Relaxed surfaces of NiInPdCdAu5 (P1)

Miller indices refer to the conventional cell with roughly a = 5.0 Å, b = 5.0 Å, c = 7.0 Å, alpha = 90.0°, beta = 90.0°, gamma = 120.0°. A slab's termination, or an adsorbate's site, needn't be the most stable one. Unless it was free, the lattice is the bulk crystal's, which may come from another functional.

A (001) slab (10 Au, 2 Cd, 2 In, 2 Ni and 2 Pd atoms), relaxed in r2SCAN with the first 9 atoms held:
18
Lattice="5.0052 0 0 -2.511 4.361 0 0 0 26.0129" pbc="T T F"
Au 3.441 0.03 5.924
Au 0.897 1.408 5.92
Au -1.651 2.934 5.936
In 0.053 2.907 8.157
Ni -2.428 4.347 8.229
Pd 2.549 1.462 8.263
Au -0.646 1.354 10.453
Au -0.69 4.294 10.508
Cd 1.875 2.853 10.564
Au 0.993 1.375 12.944
Au -1.515 2.879 12.957
Au 1.024 4.344 12.958
In 0.177 2.864 15.224
Ni -2.347 4.273 15.186
Pd 2.622 1.454 15.26
Au -0.577 1.252 17.442
Au -0.642 4.197 17.516
Cd 1.935 2.748 17.795

A (001) slab with H added as an adsorbate (30 Au, 6 Cd, 1 H, 6 In, 6 Ni and 6 Pd atoms), relaxed in r2SCAN with the first 27 atoms held:
55
Lattice="-7.4993 -4.361 0 7.5162 -4.361 0 0 0 26.0129" pbc="T T F"
Cd -3.051 -5.977 5.717
Cd 1.954 -5.977 5.717
Cd -0.557 -1.616 5.717
Au -5.627 -4.528 5.998
Au -0.622 -4.528 5.998
Au 4.383 -4.528 5.998
Au -0.556 -7.471 6.07
Au -3.067 -3.11 6.07
Au 1.938 -3.11 6.07
Pd -2.36 -7.269 8.251
In -4.808 -5.857 8.293
In 0.197 -5.857 8.293
Ni -7.33 -4.45 8.324
Ni -2.325 -4.45 8.324
Ni 2.681 -4.45 8.324
Pd -4.871 -2.908 8.251
Pd 0.135 -2.908 8.251
In -2.314 -1.496 8.293
Au 1.021 -7.349 10.564
Au -1.503 -5.84 10.558
Au 3.502 -5.84 10.558
Au -3.95 -4.375 10.556
Au 1.055 -4.375 10.556
Au 6.061 -4.375 10.556
Au -1.49 -2.988 10.564
Au 3.516 -2.988 10.564
Au 0.991 -1.479 10.558
Cd -3.104 -5.845 12.949
Au -0.605 -7.336 13.026
Cd 1.901 -5.844 12.958
Au -5.657 -4.414 13.009
Au -0.654 -4.417 12.995
Au 4.344 -4.418 13.017
Au 1.888 -2.972 13.036
Cd -0.621 -1.484 12.953
Au -3.127 -2.993 13.112
Pd -2.372 -7.218 15.247
Pd 0.092 -2.889 15.236
Pd 2.511 -7.218 15.294
In -4.891 -5.798 15.35
Ni -2.329 -4.381 15.322
Ni -7.379 -4.329 15.253
Ni 2.623 -4.342 15.276
In 0.072 -5.81 15.388
In -2.415 -1.434 15.361
Au -3.999 -4.294 17.543
Au 6.003 -4.331 17.548
Au 1.055 -4.226 17.526
Au 0.927 -1.359 17.547
Au 3.442 -5.736 17.576
Au -1.543 -2.891 17.593
Au 3.499 -2.89 17.587
Au 0.999 -7.251 17.737
Au -1.569 -5.715 17.692
H -0.251 -6.411 18.697

A (001) slab with H added as an adsorbate (30 Au, 6 Cd, 1 H, 6 In, 6 Ni and 6 Pd atoms), relaxed in r2SCAN with the first 27 atoms held:
55
Lattice="-7.4993 -4.361 0 7.5162 -4.361 0 0 0 26.0129" pbc="T T F"
Au 0.913 -7.314 5.92
Au -1.634 -5.788 5.936
Au 3.371 -5.788 5.936
Au -4.058 -4.331 5.924
Au 0.947 -4.331 5.924
Au 5.952 -4.331 5.924
Au -1.598 -2.953 5.92
Au 3.408 -2.953 5.92
Au 0.86 -1.427 5.936
In -4.935 -5.815 8.157
In 0.07 -5.815 8.157
Ni -7.416 -4.375 8.229
Ni -2.411 -4.375 8.229
Ni 2.594 -4.375 8.229
In -2.441 -1.454 8.157
Pd -2.439 -7.26 8.263
Pd -4.95 -2.899 8.263
Pd 0.055 -2.899 8.263
Au -0.629 -7.368 10.453
Au -5.678 -4.428 10.508
Au -0.673 -4.428 10.508
Au 4.332 -4.428 10.508
Au -3.14 -3.007 10.453
Au 1.865 -3.007 10.453
Cd -3.114 -5.869 10.564
Cd 1.891 -5.869 10.564
Cd -0.62 -1.508 10.564
Au 1.001 -7.354 12.93
Au 6.033 -4.387 12.948
Au -1.501 -2.996 12.942
Au 3.497 -2.996 12.946
Au -1.51 -5.851 12.954
Au 3.488 -5.857 12.968
Au -3.952 -4.376 12.982
Au 1.036 -4.383 12.957
Au 0.979 -1.495 12.96
In 0.179 -5.855 15.219
In -4.827 -5.846 15.202
Ni 2.653 -4.476 15.208
In -2.329 -1.51 15.217
Ni 0.164 -0.099 15.158
Pd -2.38 -7.277 15.257
Ni -2.256 -4.47 15.265
Pd -4.923 -2.922 15.284
Pd 0.099 -2.938 15.295
Au -0.592 -7.62 17.375
Au -3.051 -3.128 17.449
Au 1.976 -3.073 17.415
Au 4.383 -4.557 17.543
Au -5.619 -4.551 17.563
Au -0.616 -4.588 17.607
Cd -3.073 -5.994 17.787
Cd 2.001 -6.005 17.774
Cd -0.555 -1.685 17.851
H 0.211 -5.315 18.863

A (001) slab with O added as an adsorbate (30 Au, 6 Cd, 6 In, 6 Ni, 1 O and 6 Pd atoms), relaxed in r2SCAN with the first 27 atoms held:
55
Lattice="-7.4993 -4.361 0 7.5162 -4.361 0 0 0 26.0129" pbc="T T F"
Au 0.913 -7.314 5.92
Au -1.634 -5.788 5.936
Au 3.371 -5.788 5.936
Au -4.058 -4.331 5.924
Au 0.947 -4.331 5.924
Au 5.952 -4.331 5.924
Au -1.598 -2.953 5.92
Au 3.408 -2.953 5.92
Au 0.86 -1.427 5.936
In -4.935 -5.815 8.157
In 0.07 -5.815 8.157
Ni -7.416 -4.375 8.229
Ni -2.411 -4.375 8.229
Ni 2.594 -4.375 8.229
In -2.441 -1.454 8.157
Pd -2.439 -7.26 8.263
Pd -4.95 -2.899 8.263
Pd 0.055 -2.899 8.263
Au -0.629 -7.368 10.453
Au -5.678 -4.428 10.508
Au -0.673 -4.428 10.508
Au 4.332 -4.428 10.508
Au -3.14 -3.007 10.453
Au 1.865 -3.007 10.453
Cd -3.114 -5.869 10.564
Cd 1.891 -5.869 10.564
Cd -0.62 -1.508 10.564
Au 1.019 -7.342 12.936
Au 6.027 -4.373 12.935
Au 3.486 -2.979 12.932
Au 0.976 -1.488 12.945
Au -1.515 -5.841 12.964
Au 3.494 -5.84 13.039
Au -3.972 -4.386 12.961
Au 1.039 -4.379 12.964
Au -1.519 -2.988 12.95
Ni -7.336 -4.426 15.13
Pd -2.419 -7.278 15.242
In 0.19 -5.864 15.214
Ni -2.37 -4.456 15.21
In -4.892 -5.862 15.254
Ni 2.673 -4.444 15.274
Pd -4.879 -2.965 15.313
Pd 0.122 -2.901 15.27
In -2.248 -1.479 15.265
Au -0.558 -7.518 17.375
Au -0.611 -4.511 17.488
Au 1.979 -3.196 17.454
Au -3.036 -3.095 17.457
Au 4.413 -4.54 17.559
Au -5.54 -4.412 17.588
Cd -2.976 -5.981 17.717
Cd 1.941 -5.971 17.782
Cd -0.828 -1.607 18.304
O 1.219 -1.653 18.804

A (001) slab with O added as an adsorbate (30 Au, 6 Cd, 6 In, 6 Ni, 1 O and 6 Pd atoms), relaxed in r2SCAN with the first 27 atoms held:
55
Lattice="-7.4993 -4.361 0 7.5162 -4.361 0 0 0 26.0129" pbc="T T F"
Au 0.913 -7.314 5.92
Au -1.634 -5.788 5.936
Au 3.371 -5.788 5.936
Au -4.058 -4.331 5.924
Au 0.947 -4.331 5.924
Au 5.952 -4.331 5.924
Au -1.598 -2.953 5.92
Au 3.408 -2.953 5.92
Au 0.86 -1.427 5.936
In -4.935 -5.815 8.157
In 0.07 -5.815 8.157
Ni -7.416 -4.375 8.229
Ni -2.411 -4.375 8.229
Ni 2.594 -4.375 8.229
In -2.441 -1.454 8.157
Pd -2.439 -7.26 8.263
Pd -4.95 -2.899 8.263
Pd 0.055 -2.899 8.263
Au -0.629 -7.368 10.453
Au -5.678 -4.428 10.508
Au -0.673 -4.428 10.508
Au 4.332 -4.428 10.508
Au -3.14 -3.007 10.453
Au 1.865 -3.007 10.453
Cd -3.114 -5.869 10.564
Cd 1.891 -5.869 10.564
Cd -0.62 -1.508 10.564
Au 1.01 -7.353 12.93
Au 1.036 -4.376 12.935
Au -1.497 -2.996 12.942
Au -1.521 -5.856 12.957
Au 3.485 -5.846 12.98
Au -3.971 -4.388 12.957
Au 6.048 -4.374 12.975
Au 3.495 -2.987 12.965
Au 1 -1.481 12.966
In 0.181 -5.857 15.196
Ni -7.286 -4.458 15.212
Ni -2.358 -4.47 15.179
Ni 2.61 -4.448 15.217
In -2.313 -1.51 15.196
Pd -2.418 -7.239 15.297
In -4.807 -5.845 15.32
Pd -4.915 -2.959 15.277
Pd 0.173 -2.909 15.26
Au -0.542 -7.476 17.4
Au -3.039 -3.138 17.385
Au 4.424 -4.565 17.488
Au -0.59 -4.511 17.495
Au 1.924 -3.233 17.492
Au -5.682 -4.45 17.633
Cd 1.983 -6.003 17.781
Cd -0.576 -1.625 17.769
Cd -2.764 -6.023 18.161
O 2.737 -1.649 18.807

A (001) slab (30 Au, 6 Cd, 6 In, 6 Ni and 6 Pd atoms), relaxed in r2SCAN with the first 27 atoms held:
54
Lattice="-7.4993 -4.361 0 7.5162 -4.361 0 0 0 26.0129" pbc="T T F"
Au 0.913 -7.314 5.92
Au -1.634 -5.788 5.936
Au 3.371 -5.788 5.936
Au -4.058 -4.331 5.924
Au 0.947 -4.331 5.924
Au 5.952 -4.331 5.924
Au -1.598 -2.953 5.92
Au 3.408 -2.953 5.92
Au 0.86 -1.427 5.936
In -4.935 -5.815 8.157
In 0.07 -5.815 8.157
Ni -7.416 -4.375 8.229
Ni -2.411 -4.375 8.229
Ni 2.594 -4.375 8.229
In -2.441 -1.454 8.157
Pd -2.439 -7.26 8.263
Pd -4.95 -2.899 8.263
Pd 0.055 -2.899 8.263
Au -0.629 -7.368 10.453
Au -5.678 -4.428 10.508
Au -0.673 -4.428 10.508
Au 4.332 -4.428 10.508
Au -3.14 -3.007 10.453
Au 1.865 -3.007 10.453
Cd -3.114 -5.869 10.564
Cd 1.891 -5.869 10.564
Cd -0.62 -1.508 10.564
Au 0.995 -7.348 12.943
Au -1.517 -2.987 12.945
Au 3.488 -2.987 12.944
Au -1.522 -5.846 12.965
Au 3.484 -5.846 12.965
Au -3.98 -4.382 12.957
Au 1.025 -4.383 12.956
Au 6.028 -4.383 12.957
Au 0.973 -1.484 12.964
In -4.836 -5.86 15.229
In 0.171 -5.863 15.228
Ni -2.358 -4.448 15.202
Ni 2.645 -4.449 15.2
In -2.34 -1.499 15.229
Ni 0.134 -0.081 15.2
Pd -2.392 -7.278 15.277
Pd -4.9 -2.917 15.278
Pd 0.106 -2.917 15.27
Au -0.584 -7.473 17.47
Au -5.658 -4.549 17.539
Au -0.648 -4.545 17.534
Au 4.356 -4.547 17.542
Au -3.093 -3.112 17.471
Au 1.91 -3.112 17.467
Cd -3.089 -5.984 17.826
Cd 1.916 -5.986 17.823
Cd -0.596 -1.623 17.83
